Relaxed structures from a DFT study of Si on C's site near the interface of SiO2 on 4H-SiC(11-20)

They can include metastable forms and reference structures, such as a clean host or a free molecule. Learned potentials proposed many of the starting structures, and made any amorphous part.

A periodic cell (C79H4O57Si107, charge +1, net moment 1 μB), relaxed in r2SCAN:
247
Lattice="10.6618 0 0 0 10.0772 0 0.455 0.5969 26.1351" pbc="T T T"
C 8.097 2.118 0.484
C 6.408 9.512 0.538
Si 2.802 0.175 0.568
C 2.829 2.093 0.561
C 4.555 7.079 0.639
Si 6.341 7.619 0.63
C 1.059 9.527 0.585
Si 8.09 0.221 0.652
Si 1.025 2.678 0.704
Si 6.332 2.736 0.734
C 0.936 4.55 0.725
Si 4.577 5.194 0.686
Si 9.919 5.365 0.75
C 10.048 7.236 0.707
C 6.34 4.604 0.786
Si 1.17 7.674 0.854
Si 10.673 0.279 1.906
Si 5.491 0.16 2.123
Si 3.722 2.689 2.147
Si 9.004 2.758 2.095
C 3.704 9.615 2.146
C 5.481 2.041 2.237
C 0.104 2.124 2.191
C 3.703 4.553 2.215
C 9.016 4.631 2.234
Si 1.924 5.126 2.238
C 7.264 7.121 2.199
Si 3.727 7.697 2.229
Si 9.044 7.775 2.202
C 8.951 9.67 2.175
Si 7.242 5.237 2.283
C 2.001 6.976 2.312
Si 8.14 0.218 3.742
C 2.848 2.114 3.733
C 8.15 2.106 3.707
Si 1.006 9.592 3.684
C 6.367 9.627 3.714
Si 3.077 0.274 3.755
Si 1.01 2.668 3.775
Si 6.362 2.693 3.772
C 1.022 4.555 3.802
C 6.355 4.582 3.799
Si 4.583 5.202 3.771
Si 9.882 5.177 3.79
C 4.613 7.105 3.765
C 9.874 7.061 3.769
Si 1.048 7.438 3.822
Si 6.386 7.74 3.753
Si 5.519 0.176 5.311
C 5.487 2.065 5.317
Si 3.715 2.709 5.311
Si 9.003 2.719 5.302
C 3.711 4.578 5.321
C 9.011 4.588 5.335
Si 7.239 5.221 5.334
C 7.252 7.117 5.307
Si 3.715 7.715 5.312
Si 9.029 7.729 5.318
C 3.747 9.616 5.327
C 8.986 9.631 5.315
C 0.121 2.123 5.361
Si 1.932 5.163 5.362
C 1.95 7.039 5.384
Si 10.712 0.274 5.522
C 2.807 2.077 6.838
C 8.134 2.073 6.85
Si 2.817 0.187 6.864
Si 8.121 0.183 6.881
Si 1.029 2.714 6.898
Si 6.359 2.7 6.87
C 1.03 4.582 6.893
C 6.362 4.587 6.871
Si 4.59 5.217 6.869
Si 9.915 5.216 6.869
C 4.595 7.11 6.851
C 9.92 7.114 6.855
Si 1.036 7.722 6.884
Si 6.369 7.731 6.857
C 1.037 9.623 6.919
C 6.366 9.619 6.86
C 5.468 2.073 8.404
C 10.799 2.071 8.428
Si 3.691 2.697 8.395
Si 9.023 2.7 8.405
C 3.699 4.584 8.4
C 9.031 4.587 8.401
Si 1.926 5.22 8.427
Si 7.255 5.217 8.41
C 1.927 7.115 8.415
C 7.26 7.111 8.39
Si 3.704 7.734 8.393
Si 9.034 7.736 8.404
C 3.695 9.623 8.395
C 9.028 9.626 8.402
Si 5.468 10.257 8.405
Si 10.805 10.257 8.458
C 2.797 2.067 9.919
C 8.129 2.074 9.938
C 6.369 4.585 9.945
Si 4.593 5.213 9.944
Si 9.925 5.218 9.941
C 4.599 7.107 9.913
C 9.931 7.113 9.934
Si 6.375 7.735 9.932
C 6.356 9.626 9.936
Si 2.802 10.252 9.947
Si 8.131 10.256 9.947
Si 1.024 2.701 9.978
Si 6.353 2.697 9.957
C 1.039 4.587 9.96
Si 1.042 7.737 9.958
C 1.026 9.627 9.976
Si 3.713 7.721 11.45
C 5.454 2.075 11.497
C 10.782 2.089 11.533
Si 3.678 2.689 11.456
Si 9.012 2.701 11.484
C 3.705 4.571 11.476
C 9.043 4.588 11.471
Si 1.939 5.218 11.501
Si 7.265 5.216 11.483
C 1.938 7.111 11.48
C 7.287 7.113 11.456
Si 9.058 7.743 11.481
C 3.688 9.611 11.477
C 9.016 9.631 11.477
Si 5.452 10.26 11.481
Si 10.79 10.268 11.514
C 2.745 2.043 12.933
C 4.657 7.045 12.916
C 8.092 2.056 13.011
C 6.386 4.579 13.035
Si 4.605 5.168 13.024
Si 9.958 5.24 12.993
C 9.96 7.123 13.021
Si 6.391 7.747 12.973
Si 1.08 7.751 13.036
C 1.007 9.628 13.04
C 6.313 9.638 13.009
Si 2.773 10.241 13.016
Si 8.091 10.236 13.014
Si 1.027 2.735 13.089
Si 6.339 2.697 13.059
C 1.088 4.63 13.069
Si 3.862 7.687 14.418
Si 3.574 2.603 14.462
Si 8.981 2.74 14.462
C 9.044 4.619 14.498
Si 7.294 5.307 14.517
C 7.268 7.167 14.516
C 3.728 9.53 14.504
C 8.995 9.566 14.493
Si 10.704 10.226 14.545
C 5.364 2.047 14.589
C 10.727 2.045 14.61
C 3.73 4.506 14.604
Si 1.998 5.334 14.624
C 2.08 7.214 14.55
Si 9.027 7.71 14.553
Si 5.457 10.228 14.607
H 8.501 9.941 15.398
H 2.871 2.087 15.652
O 4.762 7.263 15.749
O 0.966 5.059 15.849
O 3.066 9.483 15.828
O 5.471 2.703 15.899
O 6.44 5.012 15.878
Si 10.021 5.318 15.942
O 9.707 6.929 15.874
O 0.567 9.473 15.895
O 6.206 9.467 15.858
O 8.448 2.346 15.977
O 0.338 2.438 16.016
Si 4.989 4.298 16.008
Si 6.297 7.819 15.988
Si 1.789 8.412 15.982
Si 9.678 2.806 16.963
O 9.601 4.426 17.242
O 4.34 4.634 17.434
O 6.938 7.472 17.438
O 1.66 7.593 17.356
O 9.666 2.046 18.352
Si 7.157 8.126 18.916
Si 4.543 4.266 18.986
Si 1.728 7.778 18.956
O 8.602 8.874 18.959
O 5.848 9.063 19.137
O 4.024 2.777 19.249
O 3.311 8 19.225
O 6.112 4.323 19.346
O 0.633 8.913 19.353
O 3.668 10.403 19.62
O 1.383 6.459 19.838
Si 4.399 9.01 19.849
Si 9.296 2.09 19.92
O 3.722 5.272 19.92
Si 9.83 9.196 19.988
O 7.183 7.086 20.147
Si 3.286 1.738 20.21
O 1.7 2.023 20.202
O 7.742 2.425 20.154
O 9.681 0.642 20.48
Si 6.868 3.687 20.629
O 10.141 3.192 20.739
Si 2.442 5.692 20.804
Si 0.975 2.975 21.286
O 7.74 4.851 21.312
O 1.707 4.405 21.428
O 9.704 8.359 21.358
O 4.605 8.635 21.408
Si 7.155 6.328 21.572
O 5.792 3.256 21.736
O 3.692 1.796 21.774
O 3.001 6.611 22.024
O 5.635 6.319 22.143
Si 4.405 7.349 22.366
Si 4.982 2.208 22.628
O 8.071 6.983 22.735
O 1.011 2.272 22.76
Si 8.964 8.322 22.78
O 5.884 0.916 22.929
O 7.995 9.571 23.102
Si 7.177 0.66 23.853
O 8.064 2.021 23.895
O 4.431 7.875 23.895
O 10.103 8.228 23.933
O 4.54 2.881 24.022
O 10.042 3.765 24.018
Si 0.86 3.119 24.12
O 2.224 4.012 24.316
O 7.587 4.558 24.407
Si 8.639 3.3 24.699
Si 3.645 3.669 25.085
Si 10.32 8.966 25.335
O 1.032 9.894 25.347
O 6.471 10.458 25.323
O 7.453 7.419 25.441
Si 3.972 8.344 25.352
O 4.32 5.097 25.505
Si 7.771 5.796 25.468
O 3.896 9.985 25.461
O 9.206 10.135 25.506
O 0.766 2.446 25.601
O 9.38 5.652 25.65
H 6.003 2.879 25.721
O 2.489 7.732 25.689
H 1.919 5.572 26.004

A periodic cell (C79H4O57Si107, charge +2), relaxed in r2SCAN:
247
Lattice="10.6618 0 0 0 10.0772 0 0.455 0.5969 26.1351" pbc="T T T"
C 2.863 2.048 0.612
C 8.166 2.132 0.553
C 4.61 7.06 0.628
C 6.567 9.496 0.554
Si 4.622 5.162 0.724
C 10.095 7.206 0.713
Si 6.407 7.61 0.665
Si 2.88 0.138 0.755
Si 8.203 0.249 0.8
Si 6.373 2.728 0.792
C 0.981 4.514 0.762
C 6.39 4.594 0.833
Si 9.967 5.326 0.826
Si 1.127 2.665 0.864
Si 1.194 7.735 0.943
C 1.123 9.624 1.115
Si 5.56 0.136 2.189
Si 3.738 2.627 2.235
Si 9.047 2.777 2.191
C 7.324 7.123 2.236
Si 3.812 7.672 2.238
C 3.825 9.565 2.2
C 5.511 2.023 2.266
C 0.135 2.107 2.27
C 3.734 4.52 2.252
C 9.081 4.663 2.312
Si 1.977 5.156 2.304
Si 7.292 5.241 2.337
C 2.061 7.018 2.344
Si 9.094 7.804 2.256
C 9.029 9.681 2.306
Si 0.104 0.258 2.624
C 2.783 1.947 3.748
C 8.167 2.106 3.743
Si 8.125 0.209 3.823
Si 1.052 2.709 3.832
Si 6.386 2.692 3.81
C 1.084 4.582 3.826
C 6.397 4.578 3.825
Si 4.626 5.184 3.808
Si 9.996 5.273 3.841
C 4.666 7.082 3.782
C 10.058 7.227 3.78
Si 6.428 7.734 3.792
Si 1.294 7.776 3.849
C 6.392 9.615 3.757
Si 2.883 10.031 3.776
Si 10.72 0.277 5.224
Si 5.511 0.172 5.322
C 0.139 2.138 5.345
C 5.496 2.059 5.322
Si 3.708 2.645 5.313
Si 9.036 2.749 5.322
C 3.731 4.545 5.32
C 9.066 4.634 5.336
C 7.314 7.122 5.315
Si 9.086 7.772 5.334
C 3.767 9.586 5.339
C 9 9.652 5.337
Si 1.973 5.199 5.37
Si 7.286 5.231 5.359
C 2.016 7.078 5.386
Si 3.781 7.704 5.355
C 1.041 9.639 6.737
Si 2.824 0.173 6.839
C 2.818 2.064 6.843
C 8.152 2.094 6.846
Si 8.144 0.199 6.882
Si 1.048 2.713 6.892
Si 6.376 2.701 6.877
C 1.061 4.594 6.883
C 6.396 4.586 6.873
Si 4.622 5.197 6.877
Si 9.951 5.237 6.888
C 4.65 7.088 6.864
C 9.96 7.13 6.857
Si 1.07 7.747 6.865
Si 6.413 7.739 6.869
C 6.384 9.627 6.856
Si 0.15 0.194 8.361
C 0.151 2.082 8.405
C 5.482 2.077 8.4
Si 3.706 2.696 8.394
Si 9.04 2.713 8.403
C 3.718 4.584 8.398
C 9.055 4.598 8.401
Si 1.948 5.229 8.422
Si 7.28 5.224 8.418
C 1.95 7.128 8.397
C 7.293 7.118 8.392
Si 3.729 7.735 8.391
Si 9.062 7.749 8.405
C 3.702 9.623 8.377
C 9.043 9.638 8.388
Si 5.478 10.259 8.396
C 2.809 2.072 9.909
C 8.142 2.083 9.928
C 1.055 4.594 9.949
C 6.385 4.591 9.943
Si 4.61 5.218 9.944
Si 9.944 5.229 9.943
C 4.618 7.112 9.907
C 9.951 7.123 9.929
Si 1.057 7.749 9.938
Si 6.392 7.744 9.929
C 1.034 9.639 9.904
C 6.367 9.633 9.924
Si 2.811 10.257 9.924
Si 8.145 10.266 9.933
Si 1.038 2.706 9.964
Si 6.366 2.704 9.954
Si 3.687 2.697 11.448
C 7.3 7.121 11.449
Si 3.722 7.73 11.438
C 5.462 2.083 11.488
C 10.791 2.098 11.513
Si 9.022 2.71 11.474
C 3.714 4.579 11.469
C 9.053 4.597 11.466
Si 1.949 5.228 11.493
Si 7.277 5.225 11.483
C 1.947 7.123 11.463
Si 9.069 7.753 11.473
C 3.694 9.62 11.457
C 9.024 9.639 11.459
Si 5.458 10.269 11.466
Si 10.797 10.277 11.469
C 2.749 2.053 12.92
C 4.662 7.053 12.903
C 8.098 2.065 12.996
C 6.392 4.588 13.031
Si 4.611 5.177 13.019
Si 9.963 5.249 12.988
C 9.965 7.131 13.014
Si 1.082 7.762 13.016
Si 6.396 7.756 12.96
C 1.009 9.638 13.002
C 6.318 9.647 12.993
Si 8.096 10.245 12.996
Si 2.775 10.252 12.995
Si 1.033 2.744 13.072
Si 6.345 2.707 13.052
C 1.093 4.64 13.059
Si 8.983 2.75 14.446
Si 3.857 7.699 14.394
Si 3.576 2.611 14.45
C 9.044 4.628 14.494
Si 7.291 5.315 14.517
C 2.078 7.225 14.533
C 7.269 7.175 14.504
Si 9.029 7.719 14.544
C 3.727 9.541 14.483
C 8.996 9.574 14.474
Si 10.703 10.238 14.508
C 5.365 2.06 14.577
C 10.728 2.055 14.59
C 3.73 4.517 14.598
Si 1.999 5.344 14.613
Si 5.454 10.243 14.585
H 8.507 9.958 15.378
H 2.873 2.095 15.64
O 4.749 7.271 15.729
O 0.968 5.072 15.843
O 3.07 9.493 15.814
O 6.2 9.481 15.838
O 5.471 2.712 15.893
O 6.43 5.028 15.88
Si 10.022 5.325 15.936
O 9.702 6.936 15.872
Si 6.281 7.834 15.95
O 0.57 9.494 15.862
O 0.341 2.438 16.004
O 8.448 2.35 15.962
Si 4.983 4.303 16.002
Si 1.787 8.431 15.953
Si 9.68 2.806 16.942
O 9.61 4.423 17.238
O 1.631 7.63 17.339
O 4.317 4.618 17.437
O 6.89 7.491 17.412
O 9.649 2.036 18.336
Si 1.64 7.758 18.934
Si 7.039 8.145 18.881
Si 4.491 4.239 18.984
O 8.485 8.882 19
O 5.73 9.087 19.107
O 4.124 2.696 19.241
O 3.222 7.932 19.283
O 6.042 4.389 19.399
O 0.534 8.875 19.367
O 3.49 10.353 19.619
O 1.268 6.417 19.778
Si 4.294 8.995 19.84
Si 9.244 2.08 19.887
O 3.563 5.141 19.935
Si 9.737 9.183 19.992
O 7.698 2.455 20.125
O 6.993 7.066 20.074
Si 3.28 1.732 20.187
O 1.725 2.159 20.152
O 9.618 0.637 20.482
Si 6.827 3.705 20.632
O 10.08 3.18 20.73
Si 2.32 5.705 20.785
Si 0.925 3.027 21.233
O 7.653 4.899 21.337
O 9.593 8.345 21.378
O 4.541 8.658 21.413
O 1.556 4.479 21.524
Si 6.923 6.329 21.493
O 3.699 1.744 21.761
O 5.792 3.233 21.767
O 2.84 6.682 21.983
O 5.401 6.243 22.054
Si 4.267 7.365 22.344
Si 4.981 2.167 22.621
O 1.005 2.276 22.705
O 7.679 7.132 22.666
Si 8.784 8.268 22.747
O 5.93 0.903 22.943
O 8.144 9.644 23.287
Si 7.194 0.706 23.904
O 9.793 7.79 23.94
O 4.337 7.879 23.89
O 8.132 2.031 23.982
O 4.527 2.797 24.041
Si 0.928 3.153 24.026
O 10.127 3.759 24.167
O 2.259 3.972 24.4
O 7.656 4.574 24.438
O 0.914 9.537 24.611
Si 8.677 3.319 24.789
Si 3.711 3.61 25.141
Si 10.32 8.581 25.187
Si 3.975 8.347 25.378
O 6.525 10.468 25.371
O 0.907 2.198 25.467
O 4.373 5.042 25.54
Si 7.817 5.787 25.53
O 7.533 7.411 25.484
O 3.817 9.994 25.541
Si 0.718 0.594 25.744
H 6.081 2.89 25.742
O 9.422 5.612 25.733
O 9.701 10.265 25.711
O 2.477 7.794 25.76
H 1.964 5.523 26.037

A periodic cell (C79H4O57Si107, charge +1, net moment 1 μB), relaxed in r2SCAN:
247
Lattice="10.6618 0 0 0 10.0772 0 0.455 0.5969 26.1351" pbc="T T T"
C 2.891 2.039 0.612
C 8.205 2.096 0.568
C 4.617 7.062 0.631
C 6.62 9.48 0.585
Si 2.913 0.118 0.716
Si 4.634 5.166 0.726
C 10.108 7.171 0.715
Si 6.416 7.598 0.674
Si 6.41 2.706 0.798
C 0.984 4.465 0.778
C 6.399 4.574 0.836
Si 9.978 5.289 0.843
Si 8.278 0.208 0.854
Si 1.152 2.616 0.926
Si 1.216 7.713 0.912
C 1.181 9.582 1.06
Si 5.584 0.129 2.185
Si 3.775 2.655 2.231
Si 9.1 2.708 2.214
C 3.748 4.536 2.245
C 7.319 7.096 2.236
Si 3.793 7.687 2.243
C 3.848 9.582 2.177
C 0.191 2.012 2.325
C 5.537 2.017 2.266
C 9.085 4.603 2.315
Si 1.977 5.144 2.307
Si 7.303 5.213 2.341
C 2.048 6.998 2.333
Si 9.092 7.771 2.266
C 9.124 9.637 2.357
Si 0.354 10.139 2.806
Si 2.864 0.118 3.693
Si 8.161 0.183 3.828
C 2.851 2.055 3.753
C 8.179 2.082 3.757
Si 1.071 2.704 3.846
Si 6.402 2.682 3.812
C 1.073 4.579 3.831
C 6.393 4.571 3.83
Si 4.625 5.198 3.805
Si 9.963 5.223 3.849
C 4.654 7.093 3.778
C 9.968 7.116 3.79
Si 1.124 7.749 3.773
Si 6.421 7.731 3.788
C 6.405 9.611 3.757
Si 10.712 0.273 5.239
Si 5.484 0.179 5.302
C 5.498 2.07 5.327
Si 3.723 2.693 5.312
Si 9.037 2.733 5.335
C 3.721 4.586 5.326
C 1.957 7.129 5.338
C 7.284 7.117 5.325
Si 3.73 7.739 5.315
Si 9.056 7.755 5.335
C 3.71 9.622 5.288
C 0.139 2.148 5.368
C 9.044 4.61 5.355
Si 1.952 5.231 5.356
Si 7.273 5.228 5.362
C 8.981 9.638 5.37
Si 2.801 0.194 6.818
C 2.813 2.087 6.837
C 4.607 7.119 6.846
Si 1.045 7.767 6.85
C 1.023 9.654 6.768
Si 8.117 0.194 6.883
C 8.139 2.089 6.859
Si 1.039 2.731 6.891
Si 6.368 2.707 6.877
C 1.052 4.615 6.884
C 6.374 4.595 6.879
Si 4.603 5.227 6.871
Si 9.936 5.239 6.887
C 9.938 7.131 6.863
Si 6.377 7.749 6.86
C 6.348 9.634 6.854
Si 5.455 0.192 8.389
Si 10.797 0.203 8.362
C 5.467 2.087 8.403
C 10.802 2.095 8.413
Si 3.692 2.711 8.386
Si 9.027 2.717 8.404
C 3.703 4.601 8.399
C 9.038 4.605 8.407
Si 1.932 5.246 8.417
Si 7.263 5.233 8.414
C 1.929 7.142 8.391
C 7.266 7.127 8.389
Si 3.705 7.754 8.378
Si 9.039 7.757 8.4
C 3.68 9.641 8.369
C 9.022 9.644 8.397
C 2.794 2.085 9.909
C 8.127 2.092 9.934
C 6.368 4.601 9.945
Si 4.593 5.231 9.938
Si 9.927 5.237 9.94
C 4.597 7.125 9.901
C 9.931 7.131 9.93
Si 1.038 7.761 9.93
Si 6.372 7.755 9.921
C 6.348 9.644 9.923
C 1.014 9.65 9.913
Si 2.791 10.27 9.914
Si 8.128 10.274 9.932
Si 1.022 2.718 9.961
Si 6.351 2.713 9.95
C 1.039 4.607 9.95
Si 3.671 2.708 11.443
C 7.282 7.131 11.447
Si 3.705 7.741 11.429
C 5.447 2.093 11.489
C 10.776 2.108 11.517
Si 9.006 2.719 11.473
C 3.699 4.59 11.469
C 9.038 4.606 11.469
Si 1.933 5.239 11.488
Si 7.261 5.234 11.478
C 1.93 7.133 11.46
Si 9.052 7.762 11.469
C 3.676 9.631 11.453
C 9.007 9.648 11.464
Si 5.442 10.279 11.46
Si 10.781 10.287 11.468
C 2.735 2.063 12.92
C 4.647 7.063 12.899
C 8.083 2.074 13.001
Si 6.33 2.716 13.048
C 6.376 4.597 13.032
Si 4.596 5.186 13.014
Si 9.948 5.258 12.986
C 9.95 7.14 13.015
Si 1.067 7.771 13.011
Si 6.381 7.766 12.953
C 0.994 9.647 13.005
C 6.302 9.656 12.991
Si 2.76 10.262 12.988
Si 8.081 10.254 12.995
Si 1.018 2.753 13.069
C 1.079 4.65 13.06
Si 3.562 2.621 14.446
Si 8.969 2.757 14.448
Si 3.843 7.709 14.389
C 9.029 4.636 14.495
Si 7.277 5.325 14.513
C 2.064 7.234 14.531
C 7.255 7.184 14.499
Si 9.015 7.727 14.541
C 3.713 9.55 14.478
C 8.981 9.583 14.477
Si 10.689 10.246 14.508
C 5.35 2.068 14.573
C 10.715 2.063 14.59
C 3.717 4.526 14.6
Si 1.984 5.354 14.61
Si 5.439 10.252 14.578
H 8.493 9.965 15.381
H 2.863 2.106 15.64
O 4.736 7.284 15.727
O 0.954 5.084 15.843
O 3.054 9.507 15.808
O 6.185 9.493 15.835
O 5.464 2.72 15.89
O 6.417 5.039 15.879
Si 10.007 5.334 15.934
O 9.685 6.945 15.873
Si 6.269 7.845 15.942
Si 1.774 8.441 15.948
O 0.553 9.501 15.865
O 0.334 2.448 16.003
O 8.44 2.358 15.968
Si 4.972 4.309 16
Si 9.675 2.815 16.944
O 9.601 4.432 17.24
O 1.63 7.637 17.334
O 4.317 4.615 17.442
O 6.89 7.504 17.4
O 9.657 2.042 18.336
Si 1.651 7.76 18.93
Si 7.047 8.145 18.873
Si 4.5 4.231 18.987
O 8.497 8.875 18.998
O 5.742 9.092 19.106
O 4.135 2.688 19.245
O 3.235 7.934 19.269
O 6.051 4.378 19.398
O 0.545 8.874 19.368
O 3.5 10.351 19.625
O 1.282 6.415 19.768
Si 4.306 8.993 19.84
Si 9.257 2.077 19.89
O 3.571 5.136 19.933
O 6.999 7.051 20.049
Si 9.747 9.174 19.998
O 7.711 2.452 20.123
Si 3.299 1.728 20.205
O 1.745 2.157 20.169
O 9.627 0.631 20.477
Si 6.839 3.699 20.636
O 10.096 3.174 20.729
Si 2.329 5.703 20.782
Si 0.938 3.025 21.248
O 7.669 4.9 21.325
O 9.607 8.334 21.379
O 4.556 8.647 21.407
O 1.56 4.484 21.517
Si 6.93 6.326 21.477
O 3.734 1.729 21.771
O 5.809 3.227 21.771
O 5.405 6.225 22.021
O 2.85 6.685 21.971
Si 4.283 7.353 22.34
Si 5.009 2.163 22.644
O 7.668 7.148 22.642
O 1.022 2.275 22.71
Si 8.794 8.262 22.752
O 5.967 0.908 22.97
O 8.172 9.648 23.276
Si 7.242 0.711 23.924
O 9.782 7.758 23.946
O 4.376 7.851 23.881
O 8.181 2.033 23.97
O 4.547 2.802 24.049
Si 0.95 3.132 24.051
O 10.156 3.759 24.175
O 2.281 3.962 24.39
O 7.681 4.555 24.446
O 0.903 9.499 24.578
Si 8.716 3.307 24.812
Si 3.721 3.609 25.155
Si 10.322 8.553 25.195
Si 3.998 8.329 25.369
O 6.602 10.473 25.395
O 0.928 2.158 25.451
O 4.387 5.043 25.539
Si 7.829 5.768 25.543
O 7.536 7.391 25.486
O 3.873 9.978 25.498
H 6.121 2.869 25.744
O 9.432 5.588 25.746
O 2.502 7.761 25.727
O 9.725 10.229 25.722
Si 0.753 10.631 25.732
H 1.966 5.464 26.047

A periodic cell (C79H4O57Si107, charge +2, net moment 2 μB), relaxed in r2SCAN:
247
Lattice="10.6618 0 0 0 10.0772 0 0.455 0.5969 26.1351" pbc="T T T"
C 2.892 2.056 0.605
C 8.201 2.105 0.558
C 4.604 7.08 0.635
C 6.607 9.491 0.581
Si 2.916 0.139 0.71
Si 4.629 5.184 0.717
C 10.1 7.182 0.71
Si 6.405 7.607 0.668
Si 8.267 0.222 0.835
Si 6.405 2.718 0.785
C 0.981 4.482 0.774
C 6.392 4.587 0.826
Si 9.97 5.298 0.832
Si 1.151 2.63 0.891
Si 1.204 7.72 0.91
C 1.176 9.594 1.04
Si 5.583 0.141 2.183
Si 3.781 2.684 2.214
Si 9.086 2.718 2.199
C 3.743 4.56 2.239
C 7.311 7.105 2.231
C 3.829 9.602 2.191
C 0.191 2.026 2.307
C 5.536 2.03 2.259
C 9.078 4.604 2.304
Si 1.97 5.158 2.305
Si 7.295 5.219 2.331
Si 3.785 7.701 2.251
Si 9.08 7.768 2.253
C 9.125 9.646 2.345
C 2.027 7.03 2.351
Si 0.317 0.109 2.668
Si 2.914 0.212 3.709
C 2.867 2.098 3.748
C 8.179 2.084 3.748
Si 8.163 0.189 3.822
Si 1.079 2.713 3.834
Si 6.4 2.689 3.808
C 1.066 4.582 3.828
C 6.392 4.576 3.824
Si 4.624 5.208 3.804
Si 9.947 5.204 3.845
C 4.651 7.102 3.778
C 9.934 7.095 3.786
Si 1.056 7.671 3.809
Si 6.42 7.733 3.788
C 6.41 9.616 3.754
Si 5.494 0.184 5.303
Si 10.743 0.24 5.309
C 0.158 2.111 5.343
C 5.503 2.073 5.324
Si 3.735 2.71 5.323
Si 9.039 2.717 5.329
C 3.725 4.596 5.327
C 1.95 7.125 5.344
C 7.281 7.113 5.324
Si 3.728 7.74 5.314
Si 9.048 7.738 5.342
C 3.704 9.629 5.282
C 9.013 9.628 5.347
C 9.047 4.594 5.354
Si 1.952 5.221 5.362
Si 7.272 5.221 5.363
Si 2.817 0.195 6.834
C 2.822 2.086 6.835
C 4.604 7.122 6.844
C 1.041 9.639 6.79
C 6.36 9.631 6.845
Si 8.132 0.19 6.884
C 8.149 2.081 6.853
Si 1.05 2.718 6.893
Si 6.375 2.705 6.881
C 1.052 4.602 6.881
C 6.377 4.593 6.879
Si 4.606 5.229 6.878
Si 9.936 5.227 6.892
C 9.938 7.122 6.862
Si 1.046 7.749 6.871
Si 6.378 7.744 6.864
Si 10.8 0.198 8.386
C 0.146 2.088 8.409
C 5.476 2.083 8.402
Si 3.701 2.709 8.395
Si 9.032 2.712 8.409
C 3.708 4.597 8.399
C 9.04 4.598 8.407
Si 1.936 5.234 8.425
Si 7.265 5.228 8.42
C 1.933 7.131 8.397
C 7.267 7.123 8.389
Si 3.709 7.749 8.387
Si 9.04 7.748 8.408
C 3.691 9.636 8.37
C 9.029 9.637 8.394
Si 5.468 10.267 8.396
C 2.8 2.08 9.909
C 8.133 2.086 9.933
C 6.372 4.597 9.946
Si 4.598 5.227 9.946
Si 9.93 5.231 9.947
C 4.601 7.12 9.903
C 9.934 7.125 9.931
Si 6.376 7.749 9.929
Si 1.041 7.752 9.941
C 1.023 9.643 9.918
C 6.355 9.638 9.924
Si 2.8 10.266 9.923
Si 8.132 10.269 9.939
Si 1.029 2.712 9.968
Si 6.357 2.709 9.957
C 1.043 4.6 9.951
Si 3.678 2.703 11.45
C 7.286 7.125 11.449
Si 3.708 7.736 11.437
C 5.453 2.088 11.49
C 10.781 2.103 11.516
Si 9.011 2.714 11.479
C 3.703 4.585 11.471
C 9.042 4.601 11.47
Si 1.937 5.233 11.496
Si 7.265 5.229 11.485
C 1.934 7.127 11.464
Si 9.056 7.756 11.477
C 3.682 9.626 11.456
C 9.013 9.642 11.464
Si 5.447 10.274 11.467
Si 10.786 10.282 11.478
C 2.74 2.058 12.921
C 4.65 7.058 12.902
C 8.088 2.069 13.002
C 6.38 4.592 13.034
Si 4.6 5.181 13.021
Si 9.951 5.253 12.993
C 9.953 7.135 13.017
Si 1.071 7.766 13.019
Si 6.384 7.761 12.96
C 0.999 9.642 13.009
C 6.306 9.652 12.994
Si 8.084 10.249 13.001
Si 2.764 10.257 12.995
Si 1.024 2.748 13.075
Si 6.335 2.711 13.054
C 1.082 4.644 13.062
Si 3.846 7.704 14.395
Si 3.566 2.616 14.452
Si 8.974 2.752 14.452
C 9.033 4.631 14.498
Si 7.281 5.319 14.52
C 2.067 7.229 14.535
C 7.258 7.179 14.503
Si 9.018 7.722 14.547
C 3.717 9.545 14.483
C 8.985 9.578 14.479
Si 10.693 10.242 14.515
C 5.355 2.063 14.578
C 10.72 2.058 14.592
C 3.72 4.521 14.602
Si 1.988 5.349 14.617
Si 5.443 10.248 14.586
H 8.496 9.961 15.383
H 2.863 2.098 15.641
O 4.739 7.277 15.729
O 0.958 5.077 15.846
O 3.057 9.501 15.811
O 6.19 9.486 15.838
O 5.464 2.715 15.894
O 6.42 5.033 15.883
Si 10.011 5.328 15.94
O 9.69 6.939 15.876
Si 6.271 7.838 15.949
O 0.557 9.496 15.869
O 0.338 2.443 16.003
O 8.444 2.351 15.969
Si 4.974 4.305 16.006
Si 1.777 8.435 15.955
Si 9.679 2.808 16.946
O 9.603 4.424 17.243
O 1.63 7.631 17.339
O 4.313 4.615 17.444
O 6.889 7.494 17.406
O 9.663 2.032 18.337
Si 1.645 7.756 18.936
Si 7.043 8.146 18.875
Si 4.495 4.231 18.989
O 8.491 8.88 18.994
O 5.734 9.089 19.104
O 4.147 2.682 19.243
O 3.229 7.926 19.279
O 6.044 4.392 19.405
O 0.541 8.873 19.369
O 3.489 10.346 19.625
O 1.271 6.414 19.777
Si 4.299 8.991 19.839
Si 9.252 2.073 19.886
O 3.556 5.122 19.94
Si 9.741 9.176 19.992
O 7.707 2.456 20.111
O 7 7.062 20.062
Si 3.299 1.727 20.196
O 1.747 2.168 20.16
O 9.618 0.629 20.483
Si 6.839 3.703 20.63
O 10.089 3.17 20.731
Si 2.319 5.7 20.788
Si 0.933 3.026 21.238
O 7.669 4.899 21.328
O 9.596 8.333 21.374
O 4.552 8.649 21.409
O 1.547 4.485 21.534
Si 6.927 6.324 21.48
O 3.727 1.733 21.767
O 5.816 3.225 21.772
O 5.403 6.224 22.03
O 2.846 6.679 21.98
Si 4.278 7.352 22.335
Si 5.005 2.164 22.631
O 1.019 2.273 22.707
O 7.664 7.139 22.656
Si 8.786 8.258 22.744
O 5.956 0.905 22.971
O 8.168 9.64 23.29
Si 7.235 0.711 23.915
O 9.782 7.756 23.94
O 4.367 7.856 23.882
O 8.178 2.033 23.966
O 4.544 2.808 24.042
Si 0.949 3.152 24.028
O 10.153 3.771 24.172
O 2.275 3.98 24.392
O 7.673 4.561 24.44
O 0.904 9.505 24.57
Si 8.709 3.314 24.79
Si 3.724 3.624 25.136
Si 10.32 8.556 25.179
O 0.929 2.179 25.45
Si 3.992 8.34 25.362
O 6.595 10.488 25.396
O 4.383 5.058 25.534
Si 7.821 5.78 25.528
O 7.524 7.404 25.484
O 3.864 9.99 25.502
H 6.115 2.877 25.735
O 9.424 5.604 25.737
O 2.497 7.772 25.737
O 9.722 10.242 25.713
Si 0.741 10.649 25.703
H 1.961 5.48 26.042
